Relaxed surfaces of KLaP2Se6 (P21/c)

Miller indices refer to the conventional cell with roughly a = 12.6 Å, b = 7.9 Å, c = 12.0 Å, beta = 109.4°. A slab's termination, or an adsorbate's site, needn't be the most stable one. Unless it was free, the lattice is the bulk crystal's, which may come from another functional.

A (100) slab (4 K, 4 La, 8 P and 24 Se atoms), relaxed in r2SCAN+rVV10:
40
Lattice="7.8056 0 0 0 11.9136 0 0 0 24.8462" pbc="T T F"
Se 4.057 3.975 7.849
Se 7.652 9.932 7.849
Se 5.525 0.479 8.033
Se 6.183 6.436 8.033
K 0.721 3.949 8.243
K 3.182 9.906 8.243
Se 1.614 0.786 9.043
P 4.796 2.3 8.983
Se 2.289 6.743 9.043
P 6.912 8.256 8.983
P 3.124 1.678 10.339
P 0.779 7.635 10.339
Se 6.323 2.942 10.413
Se 5.386 8.899 10.413
La 4.737 5.625 10.651
La 6.971 11.582 10.651
Se 2.393 3.48 11.36
Se 1.51 9.437 11.36
Se 4.054 0.289 11.78
Se 7.654 6.246 11.78
Se 0.152 1.468 13.066
Se 3.751 7.425 13.066
Se 5.412 4.234 13.486
Se 6.296 10.191 13.486
La 3.069 2.089 14.195
La 0.834 8.046 14.195
Se 1.483 4.772 14.434
Se 2.42 10.729 14.434
P 7.027 0.08 14.508
P 4.682 6.036 14.508
Se 5.517 0.971 15.803
Se 6.191 6.928 15.803
P 3.01 5.414 15.863
P 0.893 11.371 15.863
K 7.085 3.765 16.603
K 4.624 9.722 16.603
Se 1.623 1.278 16.814
Se 2.28 7.235 16.814
Se 3.749 3.739 16.997
Se 0.154 9.696 16.997
